Relaxed point defects in BiAlWO6 (P3)

Each is one defect in a periodic cell, named by the atoms that it adds and removes. Nearby atoms may have rearranged, and its site needn't be the most stable one. Unless it was free, the lattice is the bulk crystal's, which may come from another functional.

N in place of one O atom (Al8Bi8NO47W8, charge -1), loosely relaxed in r2SCAN:
72
Lattice="5.0675 8.7771 0 -5.0675 8.7771 0 0 0 10.1366" pbc="T T T"
Bi 0.08 8.766 0.12
Bi 5.034 8.78 0.099
Bi 2.529 13.122 0.113
Bi -2.524 13.167 0.061
O 1.619 6.007 1.35
O 1.872 8.735 1.328
O -3.217 8.76 1.345
O -0.937 10.392 1.34
O -0.662 13.154 1.333
O -0.93 15.921 1.343
O -0.932 1.632 1.378
O 1.584 2.764 1.355
O -0.651 4.385 1.354
O -3.448 5.983 1.362
O -0.928 7.159 1.357
O 1.586 11.556 1.363
Al -2.529 7.305 2.337
Al 2.541 7.345 2.336
Al -0.003 11.68 2.337
Al -0.001 2.932 2.374
W 0.02 5.85 2.541
W -2.537 10.231 2.526
W -0.003 14.609 2.548
W 2.585 10.311 2.655
O -4.081 7.115 3.448
O 0.885 10.405 3.448
O -1.56 11.513 3.448
O 0.948 1.673 3.473
O 0.654 4.376 3.462
O -1.589 6.048 3.456
O 3.471 6.06 3.453
O 0.989 7.133 3.459
O -1.923 8.741 3.45
O 3.177 8.728 3.477
O 0.598 13.119 3.462
N -1.588 2.787 3.586
Bi -2.489 4.313 5.07
Bi 0 8.788 5.134
Bi 5.041 8.767 5.134
Bi -2.531 13.154 5.168
O -0.918 1.601 6.43
O 1.592 2.784 6.421
O -0.655 4.374 6.392
O 1.593 6.002 6.411
O -0.961 7.161 6.41
O 4.105 7.164 6.425
O -3.2 8.801 6.4
O 1.863 8.766 6.409
O -0.924 10.399 6.424
O 1.593 11.519 6.396
O -0.661 13.165 6.412
O 1.548 14.852 6.427
Al 0.002 2.927 7.408
Al -2.561 7.333 7.407
Al 2.521 7.299 7.414
Al 0.004 11.715 7.403
W -0.032 5.849 7.597
W -2.532 10.231 7.618
W 2.525 10.232 7.603
W 0.026 14.643 7.6
O 0.938 1.69 8.531
O -1.551 2.735 8.512
O 0.59 4.369 8.53
O -1.626 6.063 8.506
O 3.461 6.058 8.524
O 0.967 7.116 8.511
O -1.948 8.749 8.522
O 3.116 8.743 8.535
O 0.941 10.474 8.531
O -1.547 11.534 8.514
O 0.621 13.147 8.524
O -4.108 7.157 8.562

N in place of one O atom (Al8Bi8NO47W8, charge +1), loosely relaxed in r2SCAN:
72
Lattice="5.0675 8.7771 0 -5.0675 8.7771 0 0 0 10.1366" pbc="T T T"
Bi -0.03 8.74 0.136
Bi -0.022 17.499 0.09
O 0.628 5.337 0.838
N -0.527 4.473 1.189
O -0.868 1.607 1.347
O -3.399 11.538 1.32
O 4.012 7.098 1.357
O -3.23 8.816 1.374
O 1.972 8.81 1.406
O -0.889 10.366 1.401
O 1.611 11.583 1.36
O -0.659 13.137 1.372
O 1.555 14.838 1.364
O -1.032 7.247 1.463
Al 0.077 2.936 2.299
Al -2.629 7.367 2.392
Al 0.011 11.696 2.386
W 2.545 10.351 2.478
W -0.004 14.578 2.53
W -0.137 5.849 2.61
Al 2.73 7.526 2.569
W -2.518 10.235 2.571
O 1.109 7.064 3.164
O -1.505 2.861 3.35
O 0.891 15.956 3.443
O 0.956 1.743 3.467
O 0.636 4.41 3.456
O -1.709 6.059 3.532
O 3.484 6.087 3.523
O -1.992 8.764 3.533
O 0.991 10.496 3.505
O -1.523 11.526 3.491
O 0.616 13.147 3.498
O 3.225 8.904 3.607
Bi 5.037 8.822 5.117
Bi -2.492 13.133 5.121
Bi 0.036 8.847 5.226
Bi 2.527 13.098 5.196
O -0.642 4.398 6.403
O -3.411 5.978 6.445
O 1.633 6.041 6.395
O 4.152 7.2 6.41
O 4.102 10.429 6.437
O -3.458 11.484 6.419
O -0.651 13.16 6.39
O -0.886 7.18 6.479
O -3.13 8.74 6.467
O 1.86 8.801 6.475
O -0.903 10.374 6.476
O 1.559 11.528 6.475
Al 0.005 2.931 7.391
Al 2.566 7.343 7.422
Al -2.478 7.276 7.468
Al -0.027 11.709 7.462
W 0.086 5.847 7.584
W -2.587 10.166 7.617
W 0.013 14.641 7.576
W 2.531 10.268 7.685
O 0.906 1.63 8.547
O -1.545 2.807 8.545
O 0.715 4.324 8.459
O 3.484 6.081 8.502
O -4.046 7.1 8.537
O 0.544 13.15 8.536
O -1.537 6.034 8.562
O 1.033 7.103 8.552
O -1.889 8.75 8.62
O 3.169 8.77 8.558
O 0.938 10.47 8.602
O -1.587 11.509 8.551
Bi -2.513 4.523 10.09
Bi -2.461 13 10.067

N in place of one O atom (Al8Bi8NO47W8, charge +3), loosely relaxed in r2SCAN:
72
Lattice="5.0675 8.7771 0 -5.0675 8.7771 0 0 0 10.1366" pbc="T T T"
O 1.446 11.604 1.149
O -3.449 11.507 1.218
O -0.703 4.397 1.343
O 1.556 5.867 1.258
O -3.473 6.034 1.348
O -0.974 7.124 1.328
O -3.175 8.736 1.326
O -0.994 10.411 1.335
O -0.918 15.925 1.296
O 1.94 8.653 1.4
O -0.729 13.203 1.365
O 4.005 10.578 1.605
Al 2.519 7.071 2.144
W 2.255 10.314 2.115
Al 0.164 3.012 2.195
Al -2.538 7.315 2.374
Al -0.162 11.757 2.354
W -0.049 5.875 2.522
W -2.565 10.195 2.511
W 0.046 14.63 2.528
O 0.884 1.715 3.369
O 3.491 6.174 3.447
O 1.055 7.099 3.355
O 0.853 10.469 3.353
O 0.581 13.126 3.439
O 0.522 4.327 3.461
O -1.584 6.109 3.503
O -4.065 7.116 3.493
O -1.955 8.766 3.493
O -1.652 11.553 3.452
N 3.079 10.634 3.943
O 3.149 9.4 4.043
Bi 2.532 4.4 5.031
Bi -4.893 8.709 5.25
Bi -0.008 8.752 5.182
Bi -2.524 4.454 5.257
O -0.663 4.392 6.438
O 1.629 6.036 6.423
O 1.884 8.8 6.437
O -0.881 10.378 6.411
O -3.435 11.563 6.41
O -0.643 13.168 6.411
O -0.891 15.961 6.437
O -0.857 1.573 6.501
O -3.429 6.021 6.489
O -0.928 7.153 6.458
O -3.11 8.752 6.481
O 1.655 11.586 6.469
Al 0.005 2.935 7.44
Al 2.563 7.357 7.418
Al 0.061 11.671 7.416
Al -2.498 7.313 7.51
W 0.086 5.87 7.578
W 2.585 10.232 7.637
W -2.522 10.305 7.566
W -0.031 14.568 7.588
O 0.624 4.376 8.524
O 3.482 6.079 8.516
O 0.994 7.172 8.538
O 0.956 10.404 8.535
O -4.081 10.466 8.535
O -1.483 11.492 8.511
O -1.539 2.766 8.572
O -1.538 6.098 8.587
O -4.084 7.128 8.596
O 3.191 8.747 8.567
O -1.903 8.773 8.588
O 0.626 13.14 8.552
Bi -2.437 4.574 10.036
Bi -0.202 8.754 10.038
Bi -4.951 8.608 10.064
Bi -2.503 13.103 10.128

N in place of one O atom (Al8Bi8NO47W8, atomic moments summing to 0.7 μB), loosely relaxed in r2SCAN:
72
Lattice="5.0675 8.7771 0 -5.0675 8.7771 0 0 0 10.1366" pbc="T T T"
Bi 2.461 13.171 0.037
Bi 0.001 8.782 0.08
Bi -2.479 13.156 0.063
Bi 0.013 17.529 0.074
N -0.712 4.401 1.327
O -3.19 8.794 1.347
O 1.89 8.77 1.341
O -0.629 13.161 1.343
O -0.897 1.57 1.374
O 1.606 2.794 1.369
O -3.455 6.028 1.355
O 1.6 5.991 1.367
O 4.124 7.143 1.357
O -0.918 7.226 1.394
O -0.919 10.406 1.362
O 1.608 11.538 1.362
Al -2.534 7.335 2.345
Al 0.023 2.902 2.367
Al 2.544 7.311 2.361
Al 0.02 11.704 2.36
W -2.516 10.244 2.55
W 2.545 10.222 2.531
W 0.011 14.628 2.547
W 0.018 5.881 2.573
O -1.543 2.744 3.442
O -1.622 6.042 3.429
O 0.956 1.685 3.484
O 0.579 4.38 3.503
O 3.477 6.05 3.469
O -4.088 7.147 3.455
O 1.015 7.168 3.479
O 3.156 8.748 3.479
O -1.926 8.758 3.48
O 0.948 10.439 3.468
O -1.534 11.529 3.464
O 0.633 13.142 3.467
Bi 2.515 4.384 5.146
Bi 0.018 8.761 5.143
Bi 5.056 8.782 5.149
Bi 2.543 13.138 5.155
O -0.937 1.628 6.424
O 1.583 2.767 6.434
O -0.659 4.383 6.434
O 1.6 6.004 6.434
O -0.941 7.148 6.423
O 4.109 7.167 6.405
O -3.199 8.768 6.412
O 1.87 8.778 6.414
O -0.943 10.386 6.42
O 1.582 11.549 6.413
O -0.679 13.164 6.367
O 1.607 14.769 6.415
Al -0.003 2.924 7.435
Al -2.537 7.308 7.412
Al 2.525 7.32 7.418
Al -0.027 11.703 7.386
W -0.003 5.846 7.62
W -2.544 10.222 7.602
W 2.525 10.241 7.616
W -0.015 14.626 7.579
O 0.926 1.662 8.538
O -1.557 2.741 8.531
O -1.6 6.072 8.539
O 3.457 6.069 8.521
O -4.093 7.121 8.505
O 0.977 7.137 8.53
O -1.933 8.745 8.543
O 3.136 8.756 8.537
O 0.923 10.465 8.518
O -1.569 11.517 8.519
O 0.532 13.134 8.494
O 0.6 4.364 8.569

N in place of one O atom (Al8Bi8NO47W8, charge +2, atomic moments summing to 0.7 μB), loosely relaxed in r2SCAN:
72
Lattice="5.0675 8.7771 0 -5.0675 8.7771 0 0 0 10.1366" pbc="T T T"
Bi -4.994 8.701 0.011
Bi -2.557 13.044 0.022
O 1.491 11.652 1.198
O 1.557 2.701 1.318
O 1.546 5.847 1.263
O -0.969 7.056 1.314
O -3.154 8.725 1.323
O -1.008 10.438 1.296
O 1.592 14.791 1.344
O -0.929 15.917 1.302
O -0.747 4.296 1.427
O 4.072 10.388 1.412
O -0.757 13.208 1.376
O 1.977 8.65 1.526
Al 2.505 7.048 2.169
W 2.317 10.341 2.175
Al 0.048 2.875 2.336
Al -0.139 11.756 2.339
Al -2.515 7.297 2.363
W -2.538 10.194 2.517
W 0.049 14.645 2.515
W -0.045 5.791 2.55
O 0.844 10.473 3.315
O 0.924 1.609 3.435
O 1.03 7.048 3.385
O 0.584 4.296 3.479
O -1.596 6.055 3.497
O 3.499 6.202 3.474
O -4.058 7.135 3.467
O -1.874 8.737 3.452
O -1.628 11.533 3.46
O 0.56 13.143 3.451
N 3.413 11.156 3.683
O 3.261 9.84 3.967
Bi 0.034 8.792 5.124
Bi -2.465 13.2 5.068
Bi -5.013 8.735 5.215
Bi 2.497 13.175 5.216
O 1.624 2.813 6.42
O -0.689 4.391 6.428
O 1.622 6.02 6.427
O -0.936 7.172 6.415
O 1.922 8.779 6.429
O -0.897 10.377 6.39
O -0.623 13.157 6.421
O -0.857 1.577 6.525
O -3.453 6.016 6.471
O -3.175 8.776 6.459
O 1.634 11.54 6.457
O -0.928 15.923 6.467
Al 0.049 11.671 7.419
Al -0.008 2.946 7.458
W 0.04 5.871 7.539
Al -2.523 7.324 7.457
Al 2.55 7.321 7.455
W -2.54 10.305 7.54
W 2.566 10.205 7.639
W -0.016 14.594 7.638
O 0.582 4.394 8.533
O -1.563 6.114 8.549
O 0.963 7.173 8.521
O 0.937 10.383 8.535
O -1.493 11.48 8.5
O -1.561 2.759 8.566
O 3.461 6.033 8.551
O -4.088 7.125 8.579
O 3.165 8.734 8.596
O -1.895 8.767 8.554
O -4.075 10.491 8.554
O 0.638 13.122 8.555
Bi -2.424 4.547 10.048
Bi -0.224 8.712 10.036
